Relaxed structures from a DFT study of cyclo[C(CH2CH3)CH2CH2CH2CH2CH] adsorbed on Ru(10-11)

They can include metastable forms and reference structures, such as a clean host or a free molecule. Learned potentials proposed many of the starting structures, and made any amorphous part.

A slab (C8H14Ru56), relaxed in rev-vdW-DF2 with the first 28 atoms held:
78
Lattice="9.7555 0 0 -4.8777 9.4871 0 0 0 25" pbc="T T F"
Ru 3.493 0 6
Ru 8.371 1.355 6
Ru 3.493 2.711 6
Ru -1.385 4.066 6
Ru 3.493 5.421 6
Ru -1.385 6.777 6
Ru 3.493 8.132 6
Ru 0.866 0 6.343
Ru 5.743 1.355 6.343
Ru 0.866 2.711 6.343
Ru 5.744 4.066 6.343
Ru 0.866 5.421 6.343
Ru 5.744 6.777 6.343
Ru 0.866 8.132 6.343
Ru 7.241 0 8.058
Ru 2.363 1.355 8.058
Ru 7.241 2.711 8.058
Ru 2.363 4.066 8.058
Ru -2.515 5.421 8.058
Ru 2.363 6.777 8.058
Ru -2.515 8.132 8.058
Ru 4.614 0 8.401
Ru -0.264 1.355 8.401
Ru 4.614 2.711 8.401
Ru -0.264 4.066 8.401
Ru 4.614 5.421 8.401
Ru -0.264 6.777 8.401
Ru 4.614 8.132 8.401
Ru 6.107 6.788 10.141
Ru 1.22 0 10.156
Ru 6.097 1.36 10.16
Ru 1.215 2.72 10.154
Ru 6.097 4.08 10.161
Ru 1.226 5.434 10.157
Ru 1.232 8.139 10.176
Ru 3.471 1.373 10.483
Ru 8.344 2.711 10.486
Ru 3.463 4.073 10.496
Ru -1.393 5.429 10.482
Ru 3.474 6.769 10.471
Ru -1.385 8.143 10.481
Ru 3.461 9.484 10.498
Ru 5.014 0.024 12.144
Ru 0.127 1.36 12.141
Ru 5.005 2.723 12.146
Ru 0.123 4.063 12.14
Ru 5.031 5.419 12.139
Ru 5.013 8.149 12.129
Ru 0.105 6.785 12.154
Ru 2.342 0.01 12.415
Ru 7.226 1.394 12.431
Ru 2.337 2.709 12.427
Ru 7.231 4.072 12.432
Ru -2.525 6.789 12.407
Ru 2.352 5.391 12.465
Ru 2.385 8.142 12.574
H 4.901 6.577 14.083
C 2.734 6.776 14.319
H 0.002 7.021 14.316
H 4.572 0.141 14.409
H 2.075 5.834 14.372
C 1.95 7.943 14.699
H 4.595 9.199 14.681
C 4.119 6.514 14.898
C 0.495 7.697 15.074
H 7.186 0.53 15.219
H 4.171 5.471 15.251
C -0.362 8.934 15.279
H -1.422 8.667 15.407
C 2.618 9.011 15.563
C 4.137 8.912 15.65
H 0.481 7.087 16.003
C 4.542 7.486 16.003
H 4.836 0.03 16.155
H 5.631 7.407 16.159
H 9.388 0.143 16.398
H 2.209 8.91 16.591
H 4.06 7.192 16.954

A slab (C8H14Ru56), relaxed in rev-vdW-DF2 with the first 28 atoms held:
78
Lattice="9.7555 0 0 -4.8777 9.4871 0 0 0 25" pbc="T T F"
Ru 3.493 0 6
Ru 8.371 1.355 6
Ru 3.493 2.711 6
Ru -1.385 4.066 6
Ru 3.493 5.421 6
Ru -1.385 6.777 6
Ru 3.493 8.132 6
Ru 0.866 0 6.343
Ru 5.743 1.355 6.343
Ru 0.866 2.711 6.343
Ru 5.744 4.066 6.343
Ru 0.866 5.421 6.343
Ru 5.744 6.777 6.343
Ru 0.866 8.132 6.343
Ru 7.241 0 8.058
Ru 2.363 1.355 8.058
Ru 7.241 2.711 8.058
Ru 2.363 4.066 8.058
Ru -2.515 5.421 8.058
Ru 2.363 6.777 8.058
Ru -2.515 8.132 8.058
Ru 4.614 0 8.401
Ru -0.264 1.355 8.401
Ru 4.614 2.711 8.401
Ru -0.264 4.066 8.401
Ru 4.614 5.421 8.401
Ru -0.264 6.777 8.401
Ru 4.614 8.132 8.401
Ru 6.093 1.364 10.146
Ru 1.227 5.433 10.146
Ru 1.215 8.132 10.143
Ru 1.22 0.008 10.154
Ru 1.224 2.72 10.153
Ru 6.104 4.074 10.155
Ru 6.105 6.783 10.182
Ru 8.354 0.005 10.487
Ru 3.468 1.351 10.486
Ru 8.346 2.714 10.493
Ru 3.496 4.084 10.491
Ru -1.408 5.41 10.474
Ru 3.502 6.779 10.498
Ru -1.416 8.134 10.49
Ru 0.131 1.38 12.14
Ru 4.989 2.684 12.135
Ru 0.148 4.08 12.133
Ru 0.12 6.778 12.141
Ru 0.141 9.482 12.142
Ru 5.011 5.414 12.193
Ru 4.992 8.173 12.164
Ru 2.37 0.058 12.419
Ru 7.211 1.347 12.419
Ru 2.342 2.728 12.428
Ru 2.335 5.433 12.42
Ru 2.317 8.13 12.414
Ru 7.267 4.033 12.457
Ru -2.512 6.821 12.548
H 4.693 7.95 14.09
H 5.149 5.501 14.187
C 6.288 5.633 14.23
H 7.636 3.747 14.27
C -3.116 7.004 14.607
H -0.458 5.8 14.79
C 6.932 4.425 14.903
C 5.488 7.947 14.91
H -3.896 8.982 14.988
H 6.146 3.725 15.225
H -1.336 8.098 15.171
C -1.918 7.234 15.532
C -1.029 6.008 15.716
H 4.206 6.579 16.034
C -1.893 4.804 16.068
C 4.67 7.571 16.154
H -1.278 3.931 16.338
H 3.866 8.302 16.319
H -0.287 6.201 16.507
H -2.312 7.522 16.528
H -2.521 5.045 16.945
H 5.304 7.549 17.053

A slab (C8H14Ru56), relaxed in rev-vdW-DF2 with the first 28 atoms held:
78
Lattice="9.7555 0 0 -4.8777 9.4871 0 0 0 25" pbc="T T F"
Ru 3.493 0 6
Ru 8.371 1.355 6
Ru 3.493 2.711 6
Ru -1.385 4.066 6
Ru 3.493 5.421 6
Ru -1.385 6.777 6
Ru 3.493 8.132 6
Ru 0.866 0 6.343
Ru 5.743 1.355 6.343
Ru 0.866 2.711 6.343
Ru 5.744 4.066 6.343
Ru 0.866 5.421 6.343
Ru 5.744 6.777 6.343
Ru 0.866 8.132 6.343
Ru 7.241 0 8.058
Ru 2.363 1.355 8.058
Ru 7.241 2.711 8.058
Ru 2.363 4.066 8.058
Ru -2.515 5.421 8.058
Ru 2.363 6.777 8.058
Ru -2.515 8.132 8.058
Ru 4.614 0 8.401
Ru -0.264 1.355 8.401
Ru 4.614 2.711 8.401
Ru -0.264 4.066 8.401
Ru 4.614 5.421 8.401
Ru -0.264 6.777 8.401
Ru 4.614 8.132 8.401
Ru 6.099 1.365 10.145
Ru 1.229 5.431 10.143
Ru 1.226 0.004 10.157
Ru 1.223 2.72 10.15
Ru 6.102 4.08 10.161
Ru 6.102 6.784 10.169
Ru 1.218 8.132 10.152
Ru 8.356 0.014 10.484
Ru 3.474 1.354 10.482
Ru 8.345 2.718 10.498
Ru 3.488 4.069 10.479
Ru -1.416 5.413 10.5
Ru 3.493 6.786 10.483
Ru -1.425 8.121 10.504
Ru 0.13 1.379 12.144
Ru 5.008 2.7 12.129
Ru 0.161 4.062 12.129
Ru 4.999 5.434 12.146
Ru 0.154 6.785 12.135
Ru 4.997 8.154 12.147
Ru 0.146 9.484 12.127
Ru 2.35 0.04 12.441
Ru 7.219 1.339 12.421
Ru 2.351 2.727 12.422
Ru 2.342 5.429 12.412
Ru 2.351 8.137 12.427
Ru 7.264 4.062 12.508
Ru -2.489 6.811 12.564
H 6.798 3.446 14.167
H 4.655 5.357 14.235
H 3.096 0.307 14.33
C -2.01 5.568 14.475
H -0.917 5.555 14.54
C -2.611 6.861 14.744
H 5.139 7.708 14.863
C 7.124 4.274 14.95
H -0.65 7.755 14.968
C 4.991 5.589 15.286
C 5.741 6.91 15.34
C -2.084 9.329 15.313
C -1.663 7.869 15.39
H 1.72 0.002 15.475
H -1.863 3.698 15.489
H 5.283 3.498 15.801
C 5.851 4.443 15.79
H 4.045 5.658 15.847
H 3.349 0.461 16.036
H 5.837 7.203 16.407
H -1.593 7.585 16.462
H 6.152 4.653 16.833

A slab (C8H14Ru56), relaxed in rev-vdW-DF2 with the first 28 atoms held:
78
Lattice="9.7555 0 0 -4.8777 9.4871 0 0 0 25" pbc="T T F"
Ru 3.493 0 6
Ru 8.371 1.355 6
Ru 3.493 2.711 6
Ru -1.385 4.066 6
Ru 3.493 5.421 6
Ru -1.385 6.777 6
Ru 3.493 8.132 6
Ru 0.866 0 6.343
Ru 5.743 1.355 6.343
Ru 0.866 2.711 6.343
Ru 5.744 4.066 6.343
Ru 0.866 5.421 6.343
Ru 5.744 6.777 6.343
Ru 0.866 8.132 6.343
Ru 7.241 0 8.058
Ru 2.363 1.355 8.058
Ru 7.241 2.711 8.058
Ru 2.363 4.066 8.058
Ru -2.515 5.421 8.058
Ru 2.363 6.777 8.058
Ru -2.515 8.132 8.058
Ru 4.614 0 8.401
Ru -0.264 1.355 8.401
Ru 4.614 2.711 8.401
Ru -0.264 4.066 8.401
Ru 4.614 5.421 8.401
Ru -0.264 6.777 8.401
Ru 4.614 8.132 8.401
Ru 6.094 1.356 10.142
Ru 6.092 4.073 10.145
Ru 1.226 8.143 10.146
Ru 1.233 0.008 10.19
Ru 1.217 2.719 10.155
Ru 1.222 5.432 10.152
Ru 6.102 6.785 10.156
Ru 8.381 0.002 10.5
Ru 3.464 1.362 10.484
Ru 8.353 2.716 10.486
Ru 3.466 4.063 10.486
Ru -1.412 5.424 10.495
Ru 3.494 6.795 10.491
Ru -1.407 8.115 10.472
Ru 5.015 2.703 12.141
Ru 0.13 4.094 12.141
Ru 4.984 5.394 12.133
Ru 0.144 6.792 12.134
Ru 0.12 9.486 12.136
Ru 0.106 1.399 12.167
Ru 5.013 8.126 12.195
Ru 7.19 1.353 12.413
Ru 2.366 2.77 12.416
Ru 7.208 4.053 12.418
Ru 2.338 5.44 12.428
Ru -2.497 6.73 12.449
Ru 2.333 8.143 12.421
Ru 2.368 0.053 12.549
H -0.263 1.06 14.09
H 5.197 8.204 14.173
C -3.421 8.375 14.218
H -2.493 6.275 14.332
C 1.74 0.273 14.598
H 3.863 0.661 14.899
C 0.551 1.168 14.885
H 0.866 2.225 14.889
C -2.755 7.21 14.949
H -0.653 7.707 15.017
C 2.948 0.539 15.504
H 6.24 6.77 15.623
C -1.492 7.585 15.726
H 2.796 1.502 16.02
C -0.189 0.835 16.188
H 4.314 9.287 16.176
H 8.706 1.507 16.325
H -1.229 6.75 16.395
C -1.687 8.886 16.498
H 0.48 0.952 17.054
H -0.793 9.105 17.104
H -2.538 8.79 17.196

A slab (C8H14Ru56), relaxed in rev-vdW-DF2 with the first 28 atoms held:
78
Lattice="9.7555 0 0 -4.8777 9.4871 0 0 0 25" pbc="T T F"
Ru 3.493 0 6
Ru 8.371 1.355 6
Ru 3.493 2.711 6
Ru -1.385 4.066 6
Ru 3.493 5.421 6
Ru -1.385 6.777 6
Ru 3.493 8.132 6
Ru 0.866 0 6.343
Ru 5.743 1.355 6.343
Ru 0.866 2.711 6.343
Ru 5.744 4.066 6.343
Ru 0.866 5.421 6.343
Ru 5.744 6.777 6.343
Ru 0.866 8.132 6.343
Ru 7.241 0 8.058
Ru 2.363 1.355 8.058
Ru 7.241 2.711 8.058
Ru 2.363 4.066 8.058
Ru -2.515 5.421 8.058
Ru 2.363 6.777 8.058
Ru -2.515 8.132 8.058
Ru 4.614 0 8.401
Ru -0.264 1.355 8.401
Ru 4.614 2.711 8.401
Ru -0.264 4.066 8.401
Ru 4.614 5.421 8.401
Ru -0.264 6.777 8.401
Ru 4.614 8.132 8.401
Ru 6.107 6.789 10.138
Ru -3.646 9.485 10.146
Ru 6.097 1.36 10.158
Ru 1.219 2.721 10.152
Ru 6.111 4.082 10.157
Ru 1.225 5.437 10.16
Ru 1.229 8.125 10.166
Ru 8.352 0.009 10.483
Ru 3.474 1.365 10.486
Ru 8.346 2.719 10.486
Ru 3.479 4.066 10.481
Ru -1.414 5.446 10.503
Ru 3.494 6.778 10.483
Ru -1.393 8.147 10.472
Ru 5.027 0.017 12.136
Ru 0.133 1.359 12.143
Ru 5.007 2.715 12.142
Ru 0.152 4.056 12.127
Ru 4.992 5.428 12.136
Ru 5.027 8.124 12.145
Ru 0.135 6.781 12.187
Ru 2.33 0.029 12.429
Ru 7.233 1.353 12.427
Ru 2.348 2.716 12.423
Ru 7.241 4.048 12.447
Ru 2.368 5.421 12.431
Ru 2.386 8.138 12.429
Ru -2.5 6.78 12.582
H -1.67 4.273 14.26
H -0.29 6.267 14.297
C -1.166 6.968 14.35
H -0.136 8.904 14.37
H 2.302 0.01 14.62
C -2.407 6.292 14.69
H 5.513 7.455 14.809
H 6.385 4.374 14.944
C -2.358 4.809 14.998
C -0.795 8.281 15.019
C -3.473 7.053 15.495
C -1.992 9.089 15.492
H -0.163 8.035 15.898
H 3.222 0.493 16.045
H 5.751 6.336 16.144
C -2.922 8.215 16.326
C -1.729 4.481 16.361
H -0.69 4.841 16.408
H -1.727 3.396 16.535
H -3.758 8.807 16.732
H -2.298 4.958 17.174
H -2.352 7.825 17.19
